Relaxed structures from a DFT study of F on O's site next to interstitial H in HfO2 (Pca21)

They can include metastable forms and reference structures, such as a clean host or a free molecule. Learned potentials proposed many of the starting structures, and made any amorphous part.

A periodic cell (FHHf48O95, charge +2), relaxed in HSE06:
145
Lattice="-5.245 -10.0681 5.0615 -5.245 5.0341 -10.1229 5.245 -5.0341 -10.1229" pbc="T T T"
Hf -0.172 -1.172 -17.699
O -1.458 -4.801 -16.423
O -1.369 0.239 -16.445
O -0.741 -2.153 -15.869
O -3.272 -2.908 -15.779
H -2.551 -3.466 -15.451
Hf -2.456 -6.239 -15.16
Hf 0.198 -3.847 -15.17
Hf -2.407 -1.026 -15.143
O -3.828 -5.106 -13.94
O -1.201 -4.835 -13.904
O -3.869 -0.201 -13.88
O -1.229 0.206 -13.908
O -4.521 -7.866 -13.389
O -1.926 -7.184 -13.357
O 0.698 -2.864 -13.358
O -1.969 -2.178 -13.38
F -4.579 -2.835 -13.342
Hf -2.789 -8.899 -12.651
Hf -5.411 -6.215 -12.63
Hf -0.152 -6.217 -12.645
Hf -2.7 -3.899 -12.583
Hf 2.454 -3.871 -12.645
Hf -0.182 -1.184 -12.635
Hf -2.805 1.207 -12.613
O -4.021 -10.255 -11.388
O -1.404 -9.874 -11.384
O -4.013 -5.213 -11.399
O 1.22 -5.229 -11.378
O -1.39 -4.862 -11.367
O 3.842 -4.839 -11.38
O -4.048 -0.16 -11.357
O -1.421 0.179 -11.382
O -3.348 -2.846 -10.876
O -5.954 -2.171 -10.86
O -0.723 -2.197 -10.855
O -3.324 -7.897 -10.839
O -5.938 -7.185 -10.833
O -0.699 -7.206 -10.829
O 1.915 -2.875 -10.829
O -3.33 2.186 -10.823
Hf -2.453 -11.238 -10.118
Hf -5.051 -8.876 -10.12
Hf 0.155 -8.905 -10.124
Hf -2.447 -6.228 -10.091
Hf 2.795 -6.209 -10.114
Hf -5.076 -3.86 -10.114
Hf 0.177 -3.865 -10.101
Hf -2.46 -1.172 -10.106
Hf -5.066 1.207 -10.085
O -3.854 -10.259 -8.858
O -1.222 -9.885 -8.85
O -3.837 -5.214 -8.862
O -6.465 -4.842 -8.859
O -6.471 0.181 -8.859
O -1.212 0.188 -8.854
O 1.403 -5.233 -8.843
O -1.213 -4.851 -8.848
O 4.026 -4.849 -8.846
O -3.838 -0.183 -8.84
O -1.928 -12.245 -8.307
O -4.531 -7.888 -8.312
O 0.718 -7.926 -8.262
O -7.166 -7.198 -8.303
O -1.903 -7.214 -8.295
O 3.325 -7.219 -8.298
O -4.535 -2.855 -8.314
O 0.715 -2.865 -8.304
O -7.164 -2.17 -8.313
O -1.912 -2.18 -8.318
O -4.543 2.174 -8.287
Hf 2.466 -8.956 -7.706
Hf -0.184 -11.282 -7.608
Hf -2.814 -8.9 -7.594
Hf -5.417 -6.202 -7.587
Hf -0.16 -6.212 -7.589
Hf -8.04 -3.869 -7.594
Hf -2.784 -3.866 -7.581
Hf 2.455 -3.855 -7.593
Hf -5.41 -1.186 -7.577
Hf -0.174 -1.174 -7.586
Hf -2.786 1.176 -7.58
O 1.2 -10.238 -6.365
O -4.044 -10.264 -6.326
O -1.428 -9.898 -6.327
O 1.259 -5.262 -6.305
O -9.269 -5.218 -6.326
O -4.018 -5.23 -6.331
O -1.385 -4.871 -6.319
O -6.641 -4.833 -6.325
O -4.042 -0.184 -6.317
O -1.411 0.18 -6.323
O -0.705 -12.23 -5.774
O -3.306 -7.908 -5.773
O -5.949 -7.204 -5.784
O -0.636 -7.228 -5.754
O -8.579 -2.857 -5.789
O -3.33 -2.866 -5.781
O 1.924 -2.883 -5.764
O -5.954 -2.152 -5.768
O -0.708 -2.179 -5.778
O -3.334 2.177 -5.774
Hf 0.168 -13.931 -5.057
Hf 0.059 -9.006 -5.135
Hf -5.077 -8.89 -5.053
Hf -7.689 -6.192 -5.051
Hf -2.447 -6.217 -5.05
Hf -5.07 -3.868 -5.067
Hf 0.172 -3.851 -5.056
Hf -2.456 -1.179 -5.051
Hf -2.478 -11.272 -5.047
O -3.834 -10.257 -3.794
O -1.206 -9.879 -3.792
O -9.089 -5.215 -3.793
O -3.838 -5.226 -3.807
O -6.463 -4.835 -3.793
O -1.242 -4.809 -3.788
O -3.838 -0.188 -3.79
O -1.22 0.19 -3.793
O -4.527 -7.89 -3.254
O -4.548 -2.866 -3.25
O -1.914 -12.235 -3.239
O -7.163 -7.203 -3.25
O -1.871 -7.208 -3.248
O 0.693 -2.868 -3.24
O -1.93 -2.156 -3.233
Hf -2.801 -8.891 -2.524
Hf -5.418 -6.211 -2.527
Hf -0.232 -6.083 -2.475
Hf -2.82 -3.842 -2.527
Hf -0.174 -1.168 -2.523
O -4.027 -10.265 -1.267
O -1.402 -9.87 -1.268
O -4.034 -5.221 -1.277
O -1.415 -4.838 -1.263
O -3.336 -7.908 -0.727
O -5.955 -7.208 -0.718
O -3.331 -2.874 -0.692
O -0.707 -2.164 -0.708
Hf -2.454 -11.239 0.005
Hf -5.087 -8.907 -0.001
Hf -2.46 -6.244 -0.008
O -3.851 -5.254 1.23
O -3.843 -10.264 1.263
O -4.539 -7.91 1.803

A periodic cell (FHHf48O95), relaxed in HSE06:
145
Lattice="-5.245 -10.0681 5.0615 -5.245 5.0341 -10.1229 5.245 -5.0341 -10.1229" pbc="T T T"
Hf -0.186 -1.158 -17.685
O -1.413 0.186 -16.457
O -1.41 -4.852 -16.446
O -0.71 -2.164 -15.876
Hf -2.454 -6.196 -15.161
Hf 0.193 -3.862 -15.196
Hf -2.455 -1.203 -15.21
O -3.845 -0.224 -13.95
O -3.84 -5.212 -13.909
O -1.209 -4.833 -13.916
O -1.217 0.169 -13.949
O -4.536 -7.892 -13.368
O -4.55 -2.857 -13.363
O 0.71 -2.868 -13.37
O -1.929 -2.157 -13.364
O -1.926 -7.189 -13.34
Hf -2.759 1.116 -12.796
Hf -5.413 -6.199 -12.65
Hf -0.167 -6.2 -12.652
Hf -0.165 -1.191 -12.655
Hf -2.799 -8.877 -12.626
Hf 2.462 -3.872 -12.644
Hf -2.8 -3.842 -12.639
O -4.039 -10.239 -11.378
O -1.406 -9.87 -11.382
O -4.029 -5.207 -11.379
O 1.213 -5.219 -11.392
O 3.839 -4.876 -11.388
O -1.408 -4.83 -11.385
O -4.003 -0.057 -11.397
O -1.419 0.233 -11.42
F -3.368 2.534 -11.313
O -5.944 -7.204 -10.867
O -3.327 -7.889 -10.83
O -0.695 -7.196 -10.835
O 1.915 -2.865 -10.844
O -3.346 -2.824 -10.835
O -5.937 -2.158 -10.821
O -0.716 -2.152 -10.846
Hf -2.454 -11.258 -10.123
Hf -5.072 -8.878 -10.116
Hf 0.167 -8.89 -10.112
Hf -2.445 -6.199 -10.119
Hf 2.805 -6.217 -10.111
Hf -5.079 -3.859 -10.1
Hf 0.164 -3.853 -10.127
Hf -2.463 -1.127 -10.12
Hf -5.059 1.135 -9.996
H -3.063 1.42 -9.623
O -3.837 -10.258 -8.857
O -1.216 -9.879 -8.852
O -3.838 -5.246 -8.855
O 1.406 -5.225 -8.876
O -6.47 -4.864 -8.852
O -1.215 -4.85 -8.86
O 4.029 -4.842 -8.858
O -1.198 0.151 -8.865
O -3.953 -0.407 -8.802
O -6.486 0.187 -8.85
O -7.112 -7.25 -8.389
O -1.919 -12.246 -8.31
O -4.541 -7.905 -8.296
O 0.7 -7.904 -8.306
O -1.92 -7.212 -8.315
O 3.302 -7.189 -8.285
O 0.706 -2.867 -8.321
O -7.172 -2.178 -8.308
O -1.922 -2.187 -8.324
O -4.587 -2.954 -8.239
O -4.645 2.116 -8.183
Hf -2.829 1.164 -7.686
Hf -0.172 -11.246 -7.594
Hf -2.791 -8.9 -7.59
Hf 2.444 -8.902 -7.585
Hf -5.418 -6.21 -7.588
Hf -0.175 -6.215 -7.598
Hf -8.054 -3.86 -7.579
Hf -2.796 -3.861 -7.589
Hf 2.451 -3.863 -7.605
Hf -5.436 -1.217 -7.557
Hf -0.174 -1.184 -7.589
O -4.036 -10.262 -6.327
O 1.205 -10.258 -6.32
O -1.414 -9.884 -6.322
O -9.284 -5.162 -6.311
O -4.028 -5.243 -6.313
O 1.215 -5.235 -6.348
O -1.414 -4.857 -6.33
O -6.643 -4.839 -6.313
O -4.018 -0.195 -6.319
O -1.405 0.203 -6.349
O -0.714 -12.245 -5.789
O -3.34 -7.899 -5.773
O 1.911 -7.915 -5.776
O -6.003 -7.215 -5.757
O -0.712 -7.211 -5.784
O -3.312 -2.866 -5.766
O 1.92 -2.875 -5.802
O -8.568 -2.845 -5.766
O -0.715 -2.175 -5.799
O -3.325 2.179 -5.789
O -5.948 -2.169 -5.726
Hf 0.165 -13.914 -5.053
Hf -2.457 -11.245 -5.058
Hf -5.074 -8.901 -5.063
Hf 0.16 -8.894 -5.052
Hf -2.452 -6.213 -5.051
Hf 0.157 -3.866 -5.092
Hf -5.038 -3.846 -5.051
Hf -2.441 -1.15 -5.068
Hf -7.631 -6.13 -4.983
O -3.837 -10.254 -3.799
O -1.22 -9.878 -3.794
O -9.089 -5.236 -3.776
O -3.831 -5.221 -3.782
O -6.457 -4.822 -3.797
O -1.208 -4.85 -3.796
O -3.826 -0.187 -3.795
O -1.196 0.17 -3.795
O -1.913 -12.239 -3.258
O 0.715 -2.876 -3.338
O -4.548 -7.898 -3.249
O -1.912 -7.201 -3.235
O -7.161 -7.132 -3.175
O -4.531 -2.861 -3.235
O -1.897 -2.17 -3.227
Hf -2.796 -8.895 -2.527
Hf -5.398 -6.209 -2.496
Hf -0.173 -6.196 -2.506
Hf -2.776 -3.856 -2.516
Hf -0.134 -1.206 -2.515
O -4.027 -10.263 -1.266
O -1.405 -9.872 -1.262
O -1.41 -4.863 -1.258
O -4.025 -5.213 -1.249
O -3.325 -7.901 -0.724
O -5.923 -7.187 -0.685
O -3.308 -2.866 -0.704
O -0.629 -2.199 -0.666
Hf -2.451 -11.249 -0.009
Hf -5.081 -8.903 0
Hf -2.461 -6.212 0.005
O -3.83 -10.273 1.276
O -3.844 -5.229 1.272
O -4.54 -7.903 1.812

A periodic cell (FHHf48O95, charge -2), relaxed in HSE06:
145
Lattice="-5.245 -10.0681 5.0615 -5.245 5.0341 -10.1229 5.245 -5.0341 -10.1229" pbc="T T T"
Hf -0.148 -1.154 -17.75
O -1.405 0.186 -16.457
O -1.409 -4.847 -16.442
O -0.689 -2.174 -15.931
Hf -2.448 -6.211 -15.17
Hf 0.169 -3.856 -15.162
Hf -2.431 -1.186 -15.192
O -3.834 -5.201 -13.929
O -1.217 -4.847 -13.906
O -3.788 -0.178 -13.917
O -1.193 0.195 -13.912
O -4.534 -7.892 -13.392
O -4.554 -2.845 -13.374
O -1.916 -2.181 -13.404
O -1.939 -7.173 -13.339
O 0.667 -2.879 -13.323
Hf -2.803 -8.913 -12.676
Hf -5.405 -6.217 -12.675
Hf -2.79 -3.851 -12.655
Hf 2.439 -3.845 -12.651
Hf -2.701 1.183 -12.709
Hf -0.18 -6.219 -12.638
Hf -0.158 -1.163 -12.602
O -4.037 -10.236 -11.413
O -4.031 -5.211 -11.401
O 1.194 -5.223 -11.386
O 3.781 -4.865 -11.39
O -1.43 -4.841 -11.376
O -4.058 -0.051 -11.39
O -1.495 0.112 -11.382
O -1.362 -9.774 -11.348
F -3.49 2.391 -11.043
O -3.33 -7.883 -10.863
O -5.945 -7.206 -10.9
O -3.351 -2.825 -10.872
O -0.687 -7.171 -10.792
O 1.913 -2.876 -10.82
O -0.718 -2.2 -10.835
O -5.926 -2.136 -10.818
Hf -2.421 -11.25 -10.196
Hf -5.06 -8.881 -10.138
Hf 0.161 -8.908 -10.116
Hf -2.456 -6.224 -10.109
Hf 2.777 -6.208 -10.127
Hf -5.071 -3.856 -10.128
Hf 0.162 -3.873 -10.123
Hf -2.453 -1.181 -10.081
Hf -5.164 1.143 -10.084
H -2.151 1.834 -9.411
O -3.835 -10.257 -8.902
O -3.835 -5.197 -8.885
O 1.406 -5.239 -8.853
O -6.474 -4.83 -8.864
O 4.025 -4.844 -8.867
O -3.864 -0.193 -8.869
O -1.238 -9.864 -8.836
O -1.213 -4.858 -8.845
O -1.175 0.072 -8.797
O -6.477 0.183 -8.842
O -7.165 -7.234 -8.503
O -4.509 -7.869 -8.377
O -4.527 2.183 -8.358
O -1.949 -12.221 -8.286
O 0.702 -7.896 -8.286
O -1.939 -7.2 -8.266
O 3.341 -7.221 -8.323
O -4.541 -2.865 -8.31
O 0.706 -2.883 -8.322
O -7.167 -2.164 -8.267
O -1.913 -2.214 -8.296
Hf -0.198 -11.255 -7.601
Hf -2.847 -8.927 -7.575
Hf 2.437 -8.892 -7.576
Hf -5.462 -6.212 -7.642
Hf -0.185 -6.217 -7.579
Hf -2.797 -3.876 -7.58
Hf 2.454 -3.861 -7.604
Hf -5.414 -1.19 -7.572
Hf -0.13 -1.198 -7.574
Hf -2.768 1.226 -7.583
Hf -8.048 -3.894 -7.544
O -4 -10.288 -6.362
O -9.394 -5.101 -6.423
O 1.205 -10.256 -6.328
O -1.413 -9.845 -6.315
O -4.044 -5.258 -6.345
O 1.212 -5.234 -6.32
O -6.624 -4.904 -6.278
O -1.412 -4.841 -6.31
O -4.017 -0.174 -6.345
O -1.381 0.219 -6.31
O -6.21 -7.437 -6.206
O -0.718 -12.228 -5.792
O 1.914 -7.894 -5.779
O -0.728 -7.207 -5.763
O -8.554 -2.854 -5.755
O -3.334 -2.863 -5.782
O 1.901 -2.861 -5.829
O -5.934 -2.171 -5.757
O -0.707 -2.17 -5.764
O -3.443 -7.872 -5.686
O -3.329 2.108 -5.656
Hf 0.167 -13.932 -5.084
Hf -2.496 -11.209 -5.076
Hf 0.16 -8.9 -5.064
Hf -5.07 -3.888 -5.06
Hf -2.449 -1.156 -5.065
Hf -2.462 -6.211 -5.048
Hf 0.182 -3.855 -5.048
Hf -5.248 -8.617 -4.831
Hf -7.396 -6.363 -4.765
O -3.826 -10.24 -3.79
O -1.207 -9.882 -3.805
O -9.09 -5.231 -3.846
O -3.808 -5.188 -3.801
O -1.186 -4.855 -3.778
O -3.843 -0.199 -3.794
O -1.21 0.196 -3.792
O -6.487 -4.733 -3.745
O -1.927 -12.233 -3.252
O 0.728 -2.859 -3.275
O -1.925 -2.174 -3.266
O -1.942 -7.192 -3.222
O -4.547 -2.861 -3.234
O -4.593 -8.012 -2.935
O -7.38 -6.879 -2.582
Hf -2.773 -8.916 -2.518
Hf -5.432 -6.208 -2.507
Hf -0.156 -6.19 -2.504
Hf -2.795 -3.851 -2.518
Hf -0.164 -1.169 -2.54
O -4.002 -10.282 -1.265
O -1.372 -9.864 -1.276
O -3.991 -5.22 -1.257
O -1.425 -4.847 -1.243
O -3.34 -2.854 -0.719
O -0.718 -2.188 -0.727
O -3.25 -7.955 -0.641
O -5.85 -7.127 -0.526
Hf -2.459 -11.231 -0.058
Hf -5.047 -8.886 0.014
Hf -2.477 -6.232 0.024
O -3.826 -10.266 1.243
O -3.845 -5.213 1.272
O -4.523 -7.896 1.838

A periodic cell (FHHf48O95, charge +2), relaxed in DD-r2SCAN (21.2% exact exchange):
145
Lattice="-5.2256 -10.0338 5.043 -5.2256 5.0169 -10.086 5.2256 -5.0169 -10.086" pbc="T T T"
Hf -0.17 -1.166 -17.638
O -1.443 -4.781 -16.37
O -1.358 0.242 -16.389
O -0.734 -2.141 -15.802
O -3.258 -2.901 -15.714
H -2.539 -3.451 -15.384
Hf -2.448 -6.215 -15.109
Hf 0.198 -3.837 -15.119
Hf -2.4 -1.021 -15.093
O -3.823 -5.095 -13.889
O -1.206 -4.812 -13.86
O -1.232 0.213 -13.861
O -3.862 -0.207 -13.836
O -4.511 -7.847 -13.33
O -1.926 -7.151 -13.3
O 0.689 -2.862 -13.301
F -4.565 -2.834 -13.287
O -1.969 -2.162 -13.323
Hf -2.778 -8.87 -12.608
Hf -5.39 -6.191 -12.588
Hf -0.153 -6.193 -12.602
Hf 2.445 -3.859 -12.602
Hf -0.18 -1.178 -12.593
Hf -2.793 1.201 -12.571
Hf -2.693 -3.886 -12.54
O -3.992 -5.2 -11.359
O -4 -10.226 -11.35
O -1.392 -9.835 -11.346
O 1.222 -5.216 -11.341
O -1.379 -4.839 -11.33
O 3.835 -4.817 -11.343
O -4.024 -0.166 -11.321
O -1.407 0.185 -11.344
O -3.305 -7.878 -10.79
O -5.91 -7.154 -10.785
O -0.69 -7.174 -10.78
O 1.914 -2.873 -10.78
O -3.332 -2.842 -10.828
O -5.926 -2.157 -10.814
O -0.715 -2.182 -10.807
O -3.31 2.171 -10.774
Hf -2.444 -11.198 -10.084
Hf 0.153 -8.876 -10.089
Hf -5.034 -8.847 -10.085
Hf -2.439 -6.203 -10.058
Hf 2.784 -6.185 -10.08
Hf 0.175 -3.853 -10.068
Hf -5.06 -3.848 -10.079
Hf -2.451 -1.165 -10.073
Hf -5.048 1.2 -10.053
O -3.847 -10.23 -8.829
O -1.225 -9.846 -8.821
O -3.83 -5.202 -8.831
O 1.391 -5.22 -8.815
O -6.449 -4.821 -8.83
O -1.217 -4.829 -8.82
O 4.004 -4.827 -8.818
O -3.831 -0.188 -8.812
O -6.453 0.185 -8.832
O -1.215 0.193 -8.826
O -1.927 -12.195 -8.267
O -4.521 -7.869 -8.272
O -7.146 -7.166 -8.263
O -1.904 -7.182 -8.254
O 3.306 -7.186 -8.257
O -4.525 -2.852 -8.273
O 0.705 -2.862 -8.265
O -7.143 -2.155 -8.274
O -1.912 -2.165 -8.279
O 0.708 -7.906 -8.221
O -4.534 2.158 -8.248
Hf 2.457 -8.925 -7.677
Hf -0.182 -11.24 -7.582
Hf -2.802 -8.872 -7.57
Hf -5.396 -6.179 -7.562
Hf -0.159 -6.188 -7.564
Hf -8.009 -3.857 -7.569
Hf -2.774 -3.854 -7.556
Hf 2.447 -3.843 -7.568
Hf -5.39 -1.179 -7.553
Hf -0.173 -1.168 -7.562
Hf -2.775 1.171 -7.557
O -4.021 -10.235 -6.306
O 1.205 -10.208 -6.341
O -1.415 -9.86 -6.309
O -9.228 -5.206 -6.306
O -3.996 -5.217 -6.31
O 1.259 -5.248 -6.288
O -6.609 -4.811 -6.306
O -1.373 -4.848 -6.299
O -4.018 -0.19 -6.298
O -1.399 0.186 -6.304
O -5.92 -7.172 -5.753
O -8.541 -2.855 -5.758
O -0.695 -12.179 -5.743
O -3.287 -7.889 -5.743
O -0.628 -7.194 -5.721
O -3.311 -2.864 -5.75
O 1.924 -2.881 -5.734
O -0.7 -2.164 -5.748
O -5.926 -2.138 -5.737
O -3.315 2.162 -5.745
Hf 0.06 -8.973 -5.116
Hf -5.052 -3.856 -5.05
Hf 0.167 -13.885 -5.042
Hf -2.469 -11.23 -5.032
Hf -5.059 -8.862 -5.038
Hf -7.662 -6.169 -5.036
Hf -2.439 -6.193 -5.035
Hf 0.169 -3.839 -5.041
Hf -2.447 -1.173 -5.036
O -3.828 -10.227 -3.783
O -1.208 -9.838 -3.782
O -9.063 -5.203 -3.782
O -3.83 -5.214 -3.794
O -6.447 -4.813 -3.782
O -1.244 -4.789 -3.778
O -3.832 -0.193 -3.78
O -1.223 0.195 -3.783
O -1.913 -12.184 -3.217
O -4.516 -7.87 -3.233
O -7.142 -7.171 -3.228
O -1.868 -7.179 -3.228
O -4.538 -2.864 -3.227
O 0.684 -2.866 -3.219
O -1.929 -2.142 -3.211
Hf -2.79 -8.863 -2.517
Hf -5.397 -6.187 -2.52
Hf -0.228 -6.063 -2.472
Hf -2.808 -3.83 -2.519
Hf -0.172 -1.162 -2.516
O -4.005 -10.236 -1.266
O -1.389 -9.831 -1.267
O -4.01 -5.21 -1.274
O -1.401 -4.815 -1.262
O -3.317 -7.888 -0.715
O -5.926 -7.176 -0.705
O -3.312 -2.872 -0.678
O -0.698 -2.149 -0.696
Hf -2.446 -11.199 0.002
Hf -5.068 -8.878 -0.003
Hf -2.452 -6.219 -0.011
O -3.844 -5.241 1.225
O -3.837 -10.235 1.255
O -4.529 -7.89 1.807

A periodic cell (FHHf48O95), relaxed in DD-r2SCAN (21.2% exact exchange):
145
Lattice="-5.2256 -10.0338 5.043 -5.2256 5.0169 -10.086 5.2256 -5.0169 -10.086" pbc="T T T"
Hf -0.186 -1.155 -17.62
O -1.397 -4.831 -16.388
O -1.4 0.191 -16.398
O -0.7 -2.149 -15.803
Hf -2.446 -1.198 -15.155
Hf -2.446 -6.174 -15.107
Hf 0.192 -3.852 -15.143
O -3.833 -5.201 -13.86
O -1.212 -4.812 -13.867
O -3.839 -0.23 -13.9
O -1.218 0.171 -13.901
O -4.525 -7.876 -13.307
O -1.924 -7.159 -13.281
O -4.539 -2.855 -13.303
O 0.7 -2.868 -13.309
O -1.929 -2.143 -13.303
Hf -2.75 1.111 -12.752
Hf -2.787 -8.852 -12.583
Hf -5.392 -6.178 -12.605
Hf -0.165 -6.178 -12.606
Hf 2.455 -3.862 -12.6
Hf -2.788 -3.834 -12.596
Hf -0.163 -1.186 -12.611
O 1.217 -5.209 -11.351
O -3.981 -0.055 -11.355
O -1.409 0.236 -11.38
O -4.015 -10.212 -11.337
O -1.39 -9.829 -11.342
O -4.006 -5.196 -11.34
O 3.832 -4.853 -11.348
O -1.396 -4.809 -11.345
F -3.363 2.532 -11.294
O -3.307 -7.872 -10.781
O -5.914 -7.173 -10.818
O -0.685 -7.163 -10.783
O 1.915 -2.864 -10.793
O -3.328 -2.823 -10.787
O -5.907 -2.142 -10.771
O -0.706 -2.138 -10.796
Hf -2.443 -11.217 -10.087
Hf -5.053 -8.852 -10.081
Hf 0.167 -8.861 -10.076
Hf -2.437 -6.177 -10.084
Hf 2.792 -6.192 -10.075
Hf -5.061 -3.849 -10.065
Hf 0.164 -3.843 -10.091
Hf -2.452 -1.128 -10.085
Hf -5.043 1.134 -9.961
H -3.056 1.466 -9.58
O -3.829 -10.23 -8.826
O -1.218 -9.84 -8.821
O -3.832 -5.233 -8.824
O 1.391 -5.214 -8.844
O -6.452 -4.841 -8.82
O -1.219 -4.827 -8.829
O 4.005 -4.82 -8.827
O -3.935 -0.396 -8.78
O -6.467 0.191 -8.819
O -1.202 0.157 -8.835
O -7.089 -7.222 -8.354
O -1.917 -12.198 -8.268
O -4.53 -7.887 -8.255
O 0.691 -7.886 -8.263
O -1.919 -7.18 -8.274
O 0.698 -2.864 -8.28
O -7.151 -2.164 -8.266
O -1.921 -2.174 -8.284
O 3.282 -7.157 -8.242
O -4.572 -2.944 -8.202
O -4.643 2.093 -8.126
Hf -2.816 1.163 -7.652
Hf -0.17 -11.206 -7.567
Hf -2.78 -8.872 -7.564
Hf 2.436 -8.874 -7.557
Hf -5.4 -6.189 -7.561
Hf -0.175 -6.193 -7.571
Hf -2.785 -3.851 -7.561
Hf 2.442 -3.852 -7.579
Hf -0.173 -1.177 -7.563
Hf -8.021 -3.85 -7.549
Hf -5.412 -1.209 -7.531
O -4.013 -10.234 -6.306
O 1.208 -10.229 -6.299
O -1.401 -9.845 -6.301
O -4.01 -5.232 -6.291
O 1.218 -5.224 -6.326
O -9.245 -5.146 -6.286
O -6.617 -4.827 -6.289
O -1.403 -4.838 -6.309
O -3.995 -0.202 -6.299
O -1.393 0.208 -6.326
O -0.704 -12.196 -5.756
O -0.704 -7.181 -5.752
O 1.919 -2.873 -5.771
O -0.708 -2.163 -5.77
O -3.303 2.161 -5.751
O -3.323 -7.88 -5.741
O 1.911 -7.897 -5.742
O -5.982 -7.192 -5.724
O -3.294 -2.865 -5.733
O -8.53 -2.843 -5.732
O -5.92 -2.158 -5.698
Hf 0.155 -3.855 -5.077
Hf 0.162 -13.87 -5.035
Hf -2.448 -11.206 -5.041
Hf -5.055 -8.877 -5.046
Hf 0.159 -8.866 -5.035
Hf -2.444 -6.191 -5.033
Hf -7.612 -6.123 -4.962
Hf -5.025 -3.839 -5.033
Hf -2.432 -1.147 -5.05
O -3.83 -10.225 -3.786
O -1.223 -9.839 -3.781
O -9.067 -5.23 -3.763
O -3.825 -5.209 -3.77
O -6.444 -4.803 -3.785
O -1.211 -4.828 -3.784
O -3.819 -0.194 -3.783
O -1.196 0.173 -3.782
O 0.704 -2.874 -3.324
O -1.912 -12.19 -3.235
O -4.538 -7.878 -3.226
O -1.91 -7.169 -3.211
O -4.521 -2.861 -3.212
O -1.895 -2.156 -3.201
O -7.142 -7.094 -3.135
Hf -2.785 -8.866 -2.519
Hf -5.375 -6.184 -2.486
Hf -0.17 -6.172 -2.497
Hf -2.764 -3.845 -2.508
Hf -0.128 -1.202 -2.505
O -4.005 -10.234 -1.262
O -1.391 -9.833 -1.259
O -1.394 -4.836 -1.253
O -4 -5.201 -1.246
O -3.305 -7.881 -0.71
O -5.891 -7.154 -0.667
O -3.289 -2.864 -0.69
O -0.619 -2.18 -0.647
Hf -2.441 -11.21 -0.011
Hf -5.061 -8.874 0.001
Hf -2.45 -6.189 0.005
O -3.82 -10.244 1.272
O -3.835 -5.217 1.266
O -4.527 -7.884 1.817
